Relaxed surfaces of GaTaTi2O8 (Pc)

Miller indices refer to the conventional cell with roughly a = 9.1 Å, b = 5.5 Å, c = 4.9 Å, beta = 90.2°. A slab's termination, or an adsorbate's site, needn't be the most stable one. Unless it was free, the lattice is the bulk crystal's, which may come from another functional.

A (010) slab (4 Ga, 32 O, 4 Ta and 8 Ti atoms), relaxed in r2SCAN:
48
Lattice="4.9351 0 0 0.0508 9.1565 0 0 0 24.7678" pbc="T T F"
O 4.75 3.444 7.426
O 2.666 1.111 7.453
O 2.671 5.698 7.478
O 4.772 8.059 7.487
Ti 1.29 4.665 7.999
Ga 1.3 9.12 8.016
Ta 3.721 2.268 8.49
Ti 3.78 6.979 8.528
O 0.364 1.246 9.024
O 2.14 3.367 9.005
O 0.356 5.796 8.984
O 2.192 7.89 9.025
O 2.844 1.238 10.216
O 4.573 3.342 10.229
O 4.609 7.898 10.212
O 2.877 5.792 10.272
Ti 1.267 6.971 10.576
Ta 1.246 2.25 10.687
Ti 3.747 4.711 11.398
Ga 3.726 9.068 11.445
O 0.444 5.622 11.736
O 2.078 8.088 11.748
O 0.344 1.045 11.796
O 2.134 3.529 11.76
O 2.812 1.045 12.972
O 4.601 3.529 13.007
O 2.912 5.622 13.032
O 4.546 8.088 13.02
Ga 1.258 9.068 13.322
Ti 1.279 4.711 13.369
Ta 3.713 2.25 14.081
Ti 3.735 6.971 14.192
O 2.105 3.342 14.539
O 0.409 5.792 14.496
O 0.376 1.238 14.552
O 2.141 7.898 14.555
O 2.831 1.246 15.744
O 4.659 7.89 15.743
O 4.607 3.367 15.762
O 2.823 5.796 15.784
Ti 1.312 6.979 16.24
Ta 1.253 2.268 16.278
Ti 3.757 4.665 16.769
Ga 3.767 9.12 16.752
O 0.198 1.111 17.315
O 2.282 3.444 17.342
O 0.204 5.698 17.29
O 2.304 8.059 17.281

A (211) slab (8 Ga, 64 O, 8 Ta and 16 Ti atoms), relaxed in r2SCAN with the first 40 atoms held:
96
Lattice="7.4249 0 0 -0.8306 11.7806 0 0 0 25.9662" pbc="T T F"
O 4.062 3.078 10.867
O -0.119 8.926 10.884
Ti 1.086 4.212 11.24
Ti 6.456 7.124 11.248
Ga 3.138 1.432 11.326
Ta 4.455 10.173 11.377
O 1.024 11.7 11.415
O 5.151 5.767 11.472
O 1.438 2.469 11.62
O 4.702 8.305 11.65
Ti 5.486 3.827 11.715
Ti 3.394 6.76 11.698
Ga 0.163 1.019 11.836
Ta 1.288 9.867 11.754
O 2.525 5.159 12.223
O 5.892 11.053 12.214
O 6.089 2.066 12.43
O 1.98 7.929 12.421
O -0.184 4.455 12.784
O 3.078 10.365 12.756
O 3.508 1.433 13.212
O 6.793 7.313 13.182
O 4.593 3.859 13.521
O 0.504 9.728 13.543
O 0.782 0.758 13.733
O 4.026 6.606 13.75
Ti 5.231 1.892 14.105
Ti 3.175 4.804 14.114
Ta 1.175 7.853 14.243
Ga 6.452 10.893 14.192
O 1.871 3.447 14.338
O 5.169 9.38 14.281
O 5.583 0.149 14.486
O 1.422 5.985 14.516
Ti 2.205 1.507 14.581
Ti 0.114 4.44 14.564
Ta 5.433 7.547 14.62
Ga 3.477 10.48 14.702
O 6.67 2.839 15.089
O 2.612 8.733 15.08
O 6.684 0.138 7.54
O 2.615 6.066 7.502
O 0.315 2.535 7.803
O 3.635 8.418 7.825
O -0.135 5.274 7.883
O 3.074 11.135 7.888
O 5.032 2.219 8.415
Ti 4.073 6.611 8.412
O 0.91 8.111 8.426
Ti 2.348 9.464 8.434
Ta 0.843 0.919 8.512
Ga 6.387 3.723 8.456
O 4.674 4.737 8.502
O 0.486 10.604 8.507
Ta 5.251 0.325 8.727
Ti 1.191 6.05 8.681
Ga 3.49 3.332 9.073
Ti -0.624 9.107 9.052
O 2.536 1.621 9.179
O 5.811 7.54 9.25
O 1.924 4.36 9.538
O 5.235 10.237 9.548
O 3.059 6.752 9.917
O 7.14 0.936 9.965
O 6.763 3.76 10.341
O 2.613 9.564 10.296
O 4.555 0.223 10.626
O 0.409 6.197 10.594
O 6.191 5.616 15.305
O 2.004 11.576 15.255
O 4.007 2.207 15.618
O -0.163 8.037 15.602
O 3.55 5.022 15.969
O -0.529 10.818 16
O 1.308 1.596 16.359
O 4.694 7.425 16.395
O 0.8 4.298 16.737
O 4.107 10.189 16.669
Ti 7.237 2.508 16.857
Ga 3.121 8.608 16.959
Ti 1.171 11.462 17.177
Ta 5.507 5.652 17.28
O 6.028 1.261 17.43
Ti 4.238 2.151 17.425
Ta 2.434 5.088 17.444
O 1.987 7.082 17.411
O 5.721 3.755 17.519
O 1.557 9.584 17.534
Ti 5.81 10.757 17.452
Ga 0.261 8.163 17.552
O 3.396 0.669 17.934
O 2.996 3.427 18.14
O 6.879 6.519 18.103
O 6.236 9.187 18.121
O -0.153 11.635 18.344
O 4.037 5.788 18.428

A (011) slab (6 Ga, 48 O, 6 Ta and 12 Ti atoms), relaxed in r2SCAN with the first 30 atoms held:
72
Lattice="7.4249 0 0 0.0338 9.1565 0 0 0 26.5845" pbc="T T F"
O 2.809 1.254 11.137
O 2.845 5.806 11.147
Ga 4.308 0.066 11.329
Ti 4.258 4.441 11.315
O 6.033 8.101 11.69
O 6.016 3.525 11.76
O 0.228 1.25 12.143
O 0.232 5.802 12.126
Ti 1.951 2.167 12.553
Ta 2.039 6.886 12.616
O 3.39 3.521 12.727
O 3.476 8.097 12.718
O 4.927 1.05 12.972
O 4.89 5.605 13.012
Ta 6.297 6.884 13.101
Ti 6.35 2.165 13.164
O 0.68 3.324 13.605
O 0.662 7.9 13.571
O 2.302 1.046 13.94
O 2.286 5.601 13.998
Ga 4.002 0.054 14.36
Ti 4.04 4.428 14.423
O 5.458 3.32 14.553
O 5.513 7.895 14.584
O 6.954 1.239 14.824
O 6.989 5.79 14.834
Ga 1.028 0.051 15.016
Ti 0.978 4.426 15.002
O 2.735 3.51 15.447
O 2.753 8.086 15.377
O 6.237 1.269 7.384
Ga 0.011 0.011 7.867
O 1.458 7.99 7.862
O 3.533 6.086 8.245
O 6.266 7.761 8.16
O 3.473 1.683 8.26
Ti 5.307 2.064 8.719
O 6.482 3.45 9.095
Ta 4.988 6.86 9.093
O 0.795 0.972 9.305
O 0.726 5.578 9.27
Ta 1.981 6.891 9.257
Ti 2.327 2.112 9.571
O 3.884 3.389 9.935
O 3.804 8.053 9.892
O 5.607 0.884 10.13
O 5.574 5.628 10.342
Ti 7.256 4.331 10.484
Ga 7.317 0.105 10.78
O 1.315 3.284 10.775
O 1.278 7.898 10.804
O 4.365 5.73 15.813
O 4.394 1.184 15.908
Ta 6.045 6.934 16.231
Ti 6.067 1.989 16.334
O 0.083 3.474 16.43
O 0.118 8.119 16.355
O 1.746 1.085 16.59
Ti 3.049 2.337 16.807
O 1.664 5.538 16.842
Ta 3.012 6.959 17.05
O 4.761 7.842 17.254
O 4.79 3.148 17.398
O 6.542 5.691 17.608
Ga 0.733 0.054 17.761
O 6.706 1.132 17.782
Ti 0.722 4.247 18.004
O 2.141 3.142 18.254
O 2.019 8.011 18.28
Ti 5.26 4.616 18.4
O 3.882 5.74 18.532
O 6.827 3.988 19.271

A (210) slab (6 Ga, 48 O, 6 Ta and 12 Ti atoms), relaxed in r2SCAN with the first 32 atoms held:
72
Lattice="4.9351 0 0 0.0508 14.3852 0 0 0 24.7258" pbc="T T F"
O 4.555 0.49 10.199
O 2.913 4.086 10.214
O 4.586 7.65 10.207
O 2.885 11.245 10.182
O 2.122 1.753 10.991
O 0.435 5.32 10.981
O 2.082 8.921 11
O 0.458 12.552 11.01
Ti 1.278 3.729 11.104
Ti 1.276 7.294 11.104
Ga 1.269 10.748 11.224
Ta 1.249 0.085 11.273
O 4.589 2.748 11.813
O 2.903 6.36 11.839
O 4.55 9.936 11.839
O 2.926 13.516 11.806
O 0.367 0.192 12.932
O 2.088 3.765 12.902
O 0.445 7.347 12.905
O 2.118 10.957 12.936
Ti 3.745 6.541 13.424
Ta 3.717 2.787 13.504
Ti 3.743 10.143 13.455
Ga 3.736 13.648 13.618
O 2.834 1.138 13.713
O 4.555 4.769 13.73
O 2.913 8.365 13.745
O 4.586 11.928 13.738
O 0.408 2.446 14.541
O 2.122 6.031 14.522
O 0.435 9.598 14.512
O 2.082 13.199 14.531
O 1.034 0.835 7.115
O 0.989 8.094 7.146
O 1.549 11.672 7.085
O 1.508 4.436 7.189
Ti 1.404 2.726 7.738
Ti 1.172 13.491 7.709
Ga 1.109 6.271 7.787
Ta 1.435 9.833 7.797
O 3.046 2.234 8.291
O 4.358 5.767 8.266
O 3.093 9.428 8.343
O 4.467 13.015 8.269
O 0.496 2.981 9.345
O 2.076 13.792 9.332
O 2.06 6.632 9.368
O 0.484 10.212 9.352
Ti 3.728 5.887 9.896
Ti 3.745 2.285 9.964
Ta 3.752 12.883 10.044
Ga 3.766 9.358 10.147
Ti 1.262 8.011 14.622
Ti 1.305 11.553 14.714
Ga 1.188 0.596 14.813
Ta 1.256 4.357 14.831
O 2.934 3.465 15.338
O 4.531 7.084 15.346
O 2.952 10.686 15.395
O 4.488 14.298 15.385
O 1.89 7.86 16.4
O 0.57 11.44 16.411
O 1.942 0.684 16.491
O 0.593 4.376 16.523
Ta 3.571 7.362 16.932
Ti 3.548 0.279 16.971
Ti 3.872 11.056 16.961
Ga 3.859 3.754 17.05
O 4.005 2.002 17.581
O 3.44 5.574 17.603
O 4.022 9.05 17.635
O 3.473 12.714 17.559
